Relaxed surfaces of WGeAs (C2/m)

Miller indices refer to the conventional cell with roughly a = 9.2 Å, b = 3.3 Å, c = 7.7 Å, beta = 120.2°. A slab's termination, or an adsorbate's site, needn't be the most stable one. Unless it was free, the lattice is the bulk crystal's, which may come from another functional.

A (20-1) slab (6 As, 6 Ge and 6 W atoms), relaxed in PBEsol:
18
Lattice="3.2631 0 0 1.6315 6.6552 0 0 0 26.7677" pbc="T T F"
Ge 3.263 0.959 7.52
As 1.632 3.966 7.562
W 3.263 5.766 8.338
W 1.632 1.941 9.321
As 3.263 3.782 9.909
Ge 1.632 6.648 10.23
Ge 1.632 1.617 11.946
As 3.263 4.512 12.253
W 1.632 6.355 12.889
W 3.263 2.477 13.879
As 1.632 4.32 14.515
Ge 1.632 0.56 14.822
Ge 3.263 2.184 16.538
As 1.632 5.05 16.859
W 1.632 0.237 17.446
W 1.632 3.067 18.43
Ge 3.263 1.218 19.248
As 3.263 4.867 19.206

A (001) slab (4 As, 4 Ge and 4 W atoms), relaxed in PBEsol:
12
Lattice="3.2631 0 0 -1.6315 4.6112 0 0 0 27.5064" pbc="T T F"
As 1.632 2.145 7.781
W 0 0.705 9.124
Ge 0 3.299 9.71
Ge 1.632 1.37 11.129
W 1.632 3.958 11.764
As 0 3.113 13.522
As 0 0.713 13.984
W 0 4.479 15.743
Ge 1.632 2.456 16.377
Ge 0 0.527 17.797
W 0 3.121 18.382
As 1.632 1.681 19.725

A (10-1) slab (8 As, 8 Ge and 8 W atoms), relaxed in PBEsol:
24
Lattice="3.2631 0 0 0 8.5323 0 0 0 28.4382" pbc="T T F"
Ge 0 2.546 7.571
As 0 6.13 8.01
W 1.632 4.355 8.588
W 1.632 1.482 9.276
As 0 8.053 9.552
Ge 0 3.228 10.402
Ge 1.632 5.498 10.939
As 1.632 0.634 11.666
W 0 7.277 12.081
W 0 4.402 12.766
As 1.632 2.496 13.221
Ge 1.632 6.181 13.919
Ge 0 8.403 14.52
As 0 3.555 15.218
W 1.632 1.649 15.672
W 1.632 7.307 16.357
As 0 5.417 16.772
Ge 0 0.553 17.5
Ge 1.632 2.823 18.036
As 1.632 6.53 18.887
W 0 4.569 19.162
W 0 1.696 19.85
As 1.632 8.454 20.428
Ge 1.632 3.505 20.867

A (110) slab (10 As, 10 Ge and 10 W atoms), relaxed in PBEsol:
30
Lattice="4.8913 0 0 -1.2848 6.7307 0 0 0 29.2105" pbc="T T F"
Ge 0.726 1.167 7.578
As -0.657 4.059 7.973
W 3.178 1.784 8.232
As 1.731 3.824 8.902
W 3.088 6.115 9.135
Ge 1.922 0.058 9.774
Ge 4.546 1.69 10.444
W 2.085 2.438 11.115
As 3.37 4.665 11.143
As 0.737 4.39 12.023
W 2.035 6.649 12.06
Ge 0.882 0.699 12.782
Ge 3.448 2.237 13.413
W 1.006 3.007 14.144
As 2.304 5.259 14.168
As -0.336 4.971 15.043
W 2.246 0.492 15.066
Ge -0.196 1.262 15.797
Ge 2.37 2.801 16.429
W -0.068 3.581 17.15
As 1.231 5.84 17.187
W 1.167 1.062 18.096
As 3.489 5.565 18.068
Ge 3.598 1.809 18.766
Ge 1.33 3.441 19.436
W 3.771 4.115 20.075
As 0.236 6.406 20.309
W 0.075 1.715 20.978
As 2.624 6.171 21.237
Ge 2.526 2.332 21.632
